Relaxed point defects in Ag2CdSiTeS3 (Cm)

Each is one defect in a periodic cell, named by the atoms that it adds and removes. Nearby atoms may have rearranged, and its site needn't be the most stable one. Unless it was free, the lattice is the bulk crystal's, which may come from another functional.

N in place of one S atom (Ag12Cd6NS17Si6Te6, charge -1), loosely relaxed in r2SCAN:
48
Lattice="8.126 -3.9693 -5.8899 -8.3459 3.9693 -5.9562 8.236 7.9386 0.0332" pbc="T T T"
S 1.851 2.222 -10.315
S 5.989 6.199 -10.342
Si 1.712 3.964 -9.08
Si 5.892 7.948 -9.089
Cd 5.943 3.943 -9.006
Si 5.602 -0.002 -8.917
Cd 2.232 0.006 -8.811
N 4.24 -0.003 -7.966
S -0.029 3.986 -7.843
S 8.23 3.964 -7.785
S 4.171 7.931 -7.815
Te -4.565 3.976 -7.508
Te -0.451 7.927 -7.508
Te 7.884 7.974 -7.513
Te 7.725 -0.016 -7.442
Te 3.628 3.954 -7.435
Te 11.882 3.985 -7.41
Ag 4.102 -1.441 -6.223
Ag 4.079 1.433 -6.222
Ag 8.208 -2.296 -5.858
Ag 12.321 1.682 -5.869
Ag 8.169 2.247 -5.872
Ag -0.1 2.303 -5.856
Ag -0.13 5.631 -5.864
Ag 8.221 5.702 -5.891
Ag -4.174 6.287 -5.913
Ag 4.069 6.256 -5.89
Ag 4.067 9.61 -5.874
Ag -0.006 10.233 -5.919
S 6.019 -2.27 -4.489
S 2.022 1.713 -4.503
S 5.997 2.268 -4.485
S 10.286 6.223 -4.462
S 10.201 1.721 -4.404
S -2.206 2.28 -4.411
S -2.218 5.67 -4.395
S 6.094 5.709 -4.429
S 1.937 6.224 -4.439
S 1.963 9.691 -4.39
Si 1.869 0.002 -3.209
Cd 6.065 -0.004 -3.165
Si 5.941 3.965 -3.175
Si 1.827 7.947 -3.156
Cd 1.898 3.939 -3.121
Cd 10.236 3.998 -3.098
Cd 6.067 7.976 -3.101
S 0.142 -0.006 -1.953
S 4.214 3.985 -1.917

N in place of one S atom (Ag12Cd6NS17Si6Te6, charge +1), loosely relaxed in r2SCAN:
48
Lattice="8.126 -3.9693 -5.8899 -8.3459 3.9693 -5.9562 8.236 7.9386 0.0332" pbc="T T T"
S 1.85 2.24 -10.363
S 6.064 6.175 -10.295
Si 1.761 3.962 -9.098
Si 5.952 7.934 -9.059
Cd 2.168 0.018 -8.981
Cd 6.06 3.932 -8.96
Si 5.625 -0.002 -8.938
N 4.212 0 -7.992
S 0.043 3.984 -7.829
S 4.233 7.845 -7.763
S 8.33 3.922 -7.707
Te -4.492 3.975 -7.495
Te -0.406 7.944 -7.459
Te 7.924 8.003 -7.466
Te 7.708 -0.054 -7.425
Te 3.665 3.946 -7.399
Te 11.927 4 -7.37
Ag 3.607 -1.379 -6.434
Ag 3.606 1.386 -6.43
Ag -4.193 6.322 -5.969
Ag -0.05 10.319 -5.967
Ag -0.194 2.352 -5.861
Ag -0.203 5.617 -5.876
Ag 8.217 5.707 -5.907
Ag 4.007 9.574 -5.928
Ag 8.099 -2.358 -5.844
Ag 12.376 1.675 -5.788
Ag 8.103 2.198 -5.816
Ag 4.077 6.262 -5.799
S 5.987 -2.305 -4.451
S 2.029 1.751 -4.518
S 5.966 2.292 -4.452
S 10.325 6.191 -4.457
S 10.219 1.721 -4.407
S -2.254 2.278 -4.404
S -2.243 5.677 -4.374
S 6.15 5.722 -4.409
S 1.927 6.211 -4.426
S 1.959 9.672 -4.401
Si 1.983 0.014 -3.234
Cd 6.146 -0.006 -3.195
Si 6.009 3.976 -3.157
Si 1.872 7.935 -3.157
Cd 10.309 3.949 -3.052
Cd 1.959 3.972 -3.071
Cd 6.156 7.976 -3.108
S 0.255 0.039 -1.974
S 4.282 4.069 -1.873

N in place of one S atom (Ag12Cd6NS17Si6Te6, atomic moments summing to 0.8 μB), loosely relaxed in r2SCAN:
48
Lattice="8.126 -3.9693 -5.8899 -8.3459 3.9693 -5.9562 8.236 7.9386 0.0332" pbc="T T T"
S 1.852 2.246 -10.366
S 6.055 6.185 -10.3
Si 1.739 3.966 -9.098
Si 5.936 7.942 -9.057
Cd 2.164 0.018 -8.968
Cd 6.047 3.937 -8.975
Si 5.622 0.002 -8.945
N 4.205 0.003 -8.019
S 0.019 3.985 -7.841
S 4.221 7.852 -7.764
S 8.31 3.926 -7.726
Te -4.524 3.981 -7.493
Te -0.426 7.936 -7.469
Te 7.916 7.996 -7.479
Te 7.694 -0.045 -7.434
Te 3.657 3.947 -7.427
Te 11.928 3.992 -7.391
Ag 3.637 -1.394 -6.424
Ag 3.64 1.402 -6.417
Ag -4.162 6.312 -5.953
Ag -0.136 2.327 -5.852
Ag -0.15 5.634 -5.862
Ag 8.238 5.711 -5.898
Ag 4.044 9.59 -5.913
Ag -0.022 10.288 -5.947
Ag 8.121 -2.321 -5.824
Ag 12.386 1.685 -5.791
Ag 8.113 2.19 -5.81
Ag 4.107 6.238 -5.799
S 5.972 -2.305 -4.462
S 2.035 1.746 -4.496
S 5.954 2.29 -4.465
S 10.217 1.726 -4.409
S -2.232 2.284 -4.413
S -2.228 5.678 -4.388
S 6.155 5.714 -4.406
S 1.944 6.208 -4.421
S 10.318 6.198 -4.444
S 1.966 9.667 -4.408
Si 1.943 0.011 -3.213
Cd 6.122 -0.008 -3.201
Si 5.989 3.966 -3.155
Si 1.859 7.936 -3.153
Cd 1.938 3.963 -3.058
Cd 6.149 7.979 -3.113
Cd 10.298 3.959 -3.048
S 0.219 0.033 -1.962
S 4.264 4.058 -1.878
